Relaxed structures: I-42d SiO2(110) on R-3m NaYS2(10-14)

5 cells of SiO2(110) on 4 of NaYS2(10-14), with [3-31] along [4-40-1]; the film is strained by +2.7% and −2.3% in the plane and +0.4% along its normal. The learned potential PET-MAD placed the film on the substrate, for up to three pairs of terminations. DFT then relaxed up to 6 Å on each side of the interface, with the rest of the substrate held and the rest of the film rigid, and the same atoms of each slab alone.

The interface (28 Na, 110 O, 56 S, 55 Si and 28 Y atoms), relaxed in r2SCAN+rVV10:
277
Lattice="7.9174 7.9919 0 -7.9174 7.9919 0 0 0 51.2" pbc="T T F"
S -5.935 6.346 6.614
S -1.977 6.346 6.614
S 1.982 6.346 6.614
S 5.941 6.346 6.614
Na -3.955 4.247 6.735
Na 0.003 4.247 6.735
Na 3.962 4.247 6.735
Na 0.003 12.239 6.735
S -1.979 2.053 6.812
S 1.98 2.053 6.812
S -1.979 10.045 6.812
S 1.98 10.045 6.812
Y 0.002 0.126 6.897
Y -3.957 8.118 6.897
Y 0.002 8.118 6.897
Y 3.96 8.118 6.897
S 0 0.292 9.538
Y -1.979 2.21 9.543
Y 1.979 2.21 9.543
Na -5.94 6.169 9.531
Na -1.981 6.169 9.531
Na 1.978 6.169 9.531
Na 5.936 6.169 9.531
S -3.959 8.284 9.538
S 0 8.284 9.538
S 3.959 8.284 9.538
Y -1.979 10.202 9.543
Y 1.979 10.202 9.543
S -3.96 4.085 9.633
S -0.001 4.085 9.633
S 3.958 4.085 9.633
S -0.001 12.077 9.633
S -1.979 2.248 12.304
S 1.979 2.248 12.304
S -1.979 10.239 12.304
S 1.979 10.239 12.304
Na 0 0.148 12.374
Y -3.959 4.144 12.374
Y 0 4.144 12.374
Y 3.959 4.144 12.374
S -5.938 6.041 12.445
S -1.979 6.041 12.445
S 1.979 6.041 12.445
S 5.938 6.041 12.445
Na -3.959 8.14 12.374
Na 0 8.14 12.374
Na 3.959 8.14 12.374
Y 0 12.136 12.374
S -3.959 4.208 15.116
S 0 4.208 15.116
S 3.959 4.208 15.116
S 0 12.2 15.116
Na -1.979 2.109 15.187
Na 1.979 2.109 15.187
Y -5.938 6.105 15.187
Y -1.979 6.105 15.187
Y 1.979 6.105 15.187
Y 5.938 6.105 15.187
Na -1.979 10.101 15.187
Na 1.979 10.101 15.187
S 0 0.01 15.257
S -3.959 8.002 15.257
S 0 8.002 15.257
S 3.959 8.002 15.257
S -5.938 6.169 17.928
S -1.979 6.169 17.928
S 1.979 6.169 17.928
S 5.938 6.169 17.928
Y 0 0.074 17.999
Na -3.959 4.07 17.999
Na 0 4.07 17.999
Na 3.959 4.07 17.999
Y -3.959 8.066 17.999
Y 0 8.066 17.999
Y 3.959 8.066 17.999
Na 0 12.062 17.999
S -5.938 9.963 18.069
S -1.979 9.963 18.069
S 1.979 9.963 18.069
S 5.938 9.963 18.069
Na -2.033 5.983 20.668
S -7.842 8.055 20.7
S 3.908 8.051 20.671
S -3.999 8.152 20.739
S -0.035 8.193 20.729
Y -5.954 9.962 20.686
Na 1.88 5.993 20.823
Y 5.924 9.932 20.791
Na 2.01 13.939 20.824
Na -1.923 13.977 20.762
S 0.017 3.803 20.877
Y 1.973 10.091 20.885
Y -2.034 10.059 20.977
S 3.993 11.86 20.976
S 3.856 3.943 21.153
S -0.047 11.872 21.416
S -2.095 5.859 23.278
Na 3.744 7.903 23.334
Na -0.155 7.661 23.419
S 6.087 9.618 23.363
Y -0.225 4.009 23.583
S 2.311 10.084 23.571
S 1.714 5.771 23.661
S -2.413 10.154 23.724
Y -3.51 3.717 23.928
Y 3.693 4.14 23.918
Y 0.03 10.966 24.447
S 1.855 2.177 24.535
Na -3.55 7.686 24.668
S 4.804 6.324 25.167
Na 7.3 7.576 25.157
O -0.009 8.864 25.212
O -1.62 3.677 25.303
O 0.388 12.917 25.353
S -4.459 5.229 25.968
O 2.213 8.021 26.518
Si 1.453 13.4 26.462
Si 1.8 2.699 26.59
Si 0.684 8.64 26.617
Si 3.713 7.391 26.669
Si -1.19 3.788 26.824
O -6.661 7.036 26.792
O 2.939 3.865 26.876
O 0.311 3.142 27.016
O 4.778 8.575 27.059
O -1.085 5.341 27.228
O 0.696 10.21 27.165
O -5.675 9.395 27.453
O -0.22 7.767 27.668
O -2.219 2.988 27.786
O 3.656 6.307 27.871
O 1.081 12.685 27.898
Si -6.247 7.996 28.048
Si 3.222 4.801 28.212
Si -1.115 6.555 28.271
Si 4.939 9.648 28.268
Si 0.419 11.289 28.347
O -2.649 6.91 28.63
O -1.155 11.459 28.689
O -7.653 8.249 28.788
O 3.428 9.901 28.77
O 1.785 4.862 28.933
O -5.144 7.436 29.084
O -3.579 12.18 29.198
O 5.802 9.054 29.504
O -0.467 6.059 29.668
O 1.106 10.761 29.705
Si -3.698 7.261 29.815
Si -2.112 12.02 29.873
Si -0.592 0.863 30
Si 1.024 5.658 30.105
Si 2.642 10.447 30.064
O 0.141 2.234 30.46
O 1.834 6.996 30.489
O -3.096 8.603 30.484
O 3.422 11.757 30.532
O -1.477 13.396 30.462
O -3.874 6.187 31.026
O -2.246 10.989 31.118
O 7.284 7.816 31.233
O 2.59 9.383 31.262
O 0.93 4.658 31.354
Si 0.221 3.259 31.703
Si -4.529 4.857 31.703
Si 1.805 8.054 31.703
Si -2.946 9.652 31.703
Si -1.362 14.447 31.703
O -1.296 3.497 32.197
O 5.038 6.693 32.197
O 0.288 8.292 32.197
O -4.463 9.89 32.197
O 1.871 13.087 32.197
O 1.079 2.695 32.948
O -3.672 4.293 32.948
O 2.662 7.49 32.948
O -2.088 9.089 32.948
O -0.505 13.884 32.948
Si -2.154 4.057 33.441
Si 4.18 7.254 33.441
Si -0.571 8.852 33.441
Si -5.321 10.451 33.441
Si 1.013 13.648 33.441
O 3.321 3.809 33.946
O -1.429 5.407 33.946
O -6.179 7.006 33.946
O 4.905 8.604 33.946
O 0.154 10.203 33.946
O -2.218 3.01 34.667
O 4.116 6.206 34.667
O -0.635 7.805 34.667
O -5.385 9.403 34.667
O 0.949 12.6 34.667
Si 3.388 4.857 35.17
Si -1.362 6.455 35.17
Si -6.113 8.054 35.17
Si 4.972 9.652 35.17
Si 0.221 11.25 35.17
O 0.288 0.3 35.664
O 1.871 5.095 35.664
O -2.879 6.693 35.664
O 3.455 9.89 35.664
O -1.296 11.488 35.664
O 4.246 4.293 36.415
O -0.505 5.892 36.415
O -5.255 7.49 36.415
O 5.829 9.089 36.415
O 1.079 10.687 36.415
Si -0.571 0.861 36.909
Si 1.013 5.656 36.909
Si -3.738 7.254 36.909
Si 2.596 10.451 36.909
Si -2.154 12.049 36.909
O 0.154 2.211 37.413
O 1.738 7.006 37.413
O -3.013 8.604 37.413
O 3.321 11.801 37.413
O -1.429 13.399 37.413
O 0.949 4.608 38.134
O -3.802 6.206 38.134
O 7.283 7.805 38.134
O 2.532 9.403 38.134
O -2.218 11.002 38.134
Si 0.221 3.259 38.638
Si -4.529 4.857 38.638
Si 1.805 8.054 38.638
Si -2.946 9.652 38.638
Si -1.362 14.447 38.638
O -1.296 3.497 39.132
O 5.038 6.693 39.132
O 0.288 8.292 39.132
O -4.463 9.89 39.132
O 1.871 13.087 39.132
O 1.07 2.686 39.889
O -3.681 4.284 39.889
O 2.653 7.481 39.889
O -2.097 9.079 39.889
O -0.514 13.874 39.889
Si -2.163 4.039 40.378
Si 4.171 7.236 40.378
Si -0.579 8.834 40.378
Si -5.329 10.433 40.378
Si 1.004 13.629 40.378
O 3.289 3.784 40.926
O -1.462 5.382 40.926
O -6.212 6.981 40.926
O 4.872 8.579 40.926
O 0.122 10.177 40.926
O -2.203 2.969 41.584
O 4.131 6.166 41.584
O -0.619 7.764 41.584
O -5.37 9.363 41.584
O 0.964 12.559 41.584
Si 3.387 4.843 42.133
Si -1.363 6.441 42.133
Si -6.114 8.04 42.133
Si 4.971 9.638 42.133
Si 0.22 11.236 42.133
O 0.298 0.347 42.641
O 1.882 5.143 42.641
O -2.869 6.741 42.641
O 3.465 9.938 42.641
O -1.285 11.536 42.641
O -0.453 5.911 43.362
O -5.204 7.509 43.362
O 5.881 9.108 43.362
O 1.13 10.706 43.362
O -3.62 12.304 43.362
Si -0.472 1.333 43.657
Si 1.112 6.128 43.657
Si -3.639 7.727 43.657
Si 2.695 10.923 43.657
Si -2.055 12.522 43.657
O 0.192 2.328 44.577
O 1.776 7.123 44.577
O -2.974 8.722 44.577
O 3.36 11.918 44.577
O -1.391 13.517 44.577

The strained slab of I-42d SiO2(110) alone (110 O and 55 Si atoms), relaxed in r2SCAN+rVV10:
165
Lattice="7.9174 7.9919 0 -7.9174 7.9919 0 0 0 33.6" pbc="T T F"
O -0.176 8.214 7.097
O -1.724 3.28 7.263
Si 0.238 8.684 8.474
Si -1.326 3.933 8.57
O -1.325 5.537 8.891
O 1.882 8.41 8.899
O 0.199 10.306 8.866
O -1.153 14.449 8.867
O 3.043 4.212 8.993
O -6.35 7.255 9.011
O 4.705 8.829 8.953
O 0.257 3.544 9.117
Si 0.321 14.191 9.104
Si 3.29 8.269 9.5
Si 1.727 3.415 9.562
O 0.87 12.776 9.645
O -0.521 7.963 9.803
O -2.232 3.308 9.908
O -5.778 9.885 9.914
Si -1.269 6.577 10.088
O 3.527 6.774 10.095
Si 5.133 9.853 10.148
Si 0.24 11.316 10.067
Si -6.137 8.319 10.23
Si 3.399 5.195 10.251
O -2.777 6.747 10.673
O -1.228 11.468 10.727
O 3.486 9.664 10.756
O 1.882 4.758 10.932
O -7.592 8.2 10.915
O 4.422 4.592 11.298
O -5.086 7.761 11.297
O 1.176 10.794 11.306
O -0.473 5.885 11.377
O 5.873 9.141 11.394
Si -3.663 7.282 11.878
Si 2.581 10.447 11.945
Si -2.085 12.087 11.912
Si -0.597 0.878 12.025
Si 0.934 5.634 12.033
O 0.165 2.246 12.448
O 1.75 6.96 12.47
O -2.931 8.565 12.521
O 3.368 11.73 12.494
O -1.33 13.399 12.482
O -3.913 6.196 13.069
O -2.357 11.045 13.123
O 2.454 9.401 13.158
O 0.863 4.664 13.303
O 7.171 7.88 13.281
Si 0.197 3.256 13.693
Si -4.554 4.854 13.693
Si 1.78 8.051 13.693
Si -2.97 9.649 13.693
Si -1.387 14.444 13.693
O -1.32 3.494 14.186
O 5.013 6.69 14.186
O 0.263 8.289 14.186
O -4.487 9.887 14.186
O 1.846 13.084 14.186
O 1.054 2.692 14.937
O -3.696 4.29 14.937
O 2.638 7.487 14.937
O -2.113 9.086 14.937
O -0.529 13.881 14.937
Si -2.179 4.054 15.431
Si 4.155 7.251 15.431
Si -0.596 8.849 15.431
Si -5.346 10.448 15.431
Si 0.988 13.645 15.431
O 3.297 3.806 15.935
O -1.454 5.404 15.935
O -6.204 7.003 15.935
O 4.88 8.601 15.935
O 0.13 10.2 15.935
O -2.243 3.007 16.656
O 4.091 6.203 16.656
O -0.659 7.802 16.656
O -5.41 9.4 16.656
O 0.924 12.597 16.656
Si 3.363 4.854 17.16
Si -1.387 6.452 17.16
Si -6.137 8.051 17.16
Si 4.947 9.649 17.16
Si 0.197 11.247 17.16
O 0.263 0.297 17.654
O 1.846 5.092 17.654
O -2.904 6.69 17.654
O 3.43 9.887 17.654
O -1.32 11.485 17.654
O 4.221 4.29 18.405
O -0.529 5.889 18.405
O -5.28 7.487 18.405
O 5.804 9.086 18.405
O 1.054 10.684 18.405
Si -0.596 0.858 18.899
Si 0.988 5.653 18.899
Si -3.763 7.251 18.899
Si 2.571 10.448 18.899
Si -2.179 12.046 18.899
O 0.13 2.208 19.403
O 1.713 7.003 19.403
O -3.037 8.601 19.403
O 3.297 11.798 19.403
O -1.454 13.396 19.403
O 0.924 4.605 20.124
O -3.826 6.203 20.124
O 7.258 7.802 20.124
O 2.508 9.4 20.124
O -2.243 10.998 20.124
Si 0.197 3.256 20.628
Si -4.554 4.854 20.628
Si 1.78 8.051 20.628
Si -2.97 9.649 20.628
Si -1.387 14.444 20.628
O -1.32 3.494 21.121
O 5.013 6.69 21.121
O 0.263 8.289 21.121
O -4.487 9.887 21.121
O 1.846 13.084 21.121
O 1.045 2.683 21.878
O -3.705 4.281 21.878
O 2.628 7.478 21.878
O -2.122 9.076 21.878
O -0.538 13.871 21.878
Si -2.187 4.036 22.367
Si 4.147 7.233 22.367
Si -0.604 8.831 22.367
Si -5.354 10.43 22.367
Si 0.98 13.626 22.367
O 3.264 3.781 22.916
O -1.486 5.379 22.916
O -6.237 6.978 22.916
O 4.847 8.576 22.916
O 0.097 10.174 22.916
O -2.227 2.966 23.573
O 4.107 6.163 23.573
O -0.644 7.761 23.573
O -5.394 9.36 23.573
O 0.94 12.556 23.573
Si 3.363 4.84 24.123
Si -1.388 6.438 24.123
Si -6.138 8.037 24.123
Si 4.946 9.635 24.123
Si 0.195 11.233 24.123
O 0.274 0.344 24.63
O 1.857 5.139 24.63
O -2.893 6.738 24.63
O 3.441 9.935 24.63
O -1.31 11.533 24.63
O -0.478 5.908 25.352
O -5.228 7.506 25.352
O 5.856 9.105 25.352
O 1.106 10.703 25.352
O -3.645 12.301 25.352
Si -0.497 1.33 25.647
Si 1.087 6.125 25.647
Si -3.664 7.724 25.647
Si 2.67 10.92 25.647
Si -2.08 12.519 25.647
O 0.168 2.325 26.567
O 1.751 7.12 26.567
O -2.999 8.719 26.567
O 3.335 11.915 26.567
O -1.416 13.514 26.567
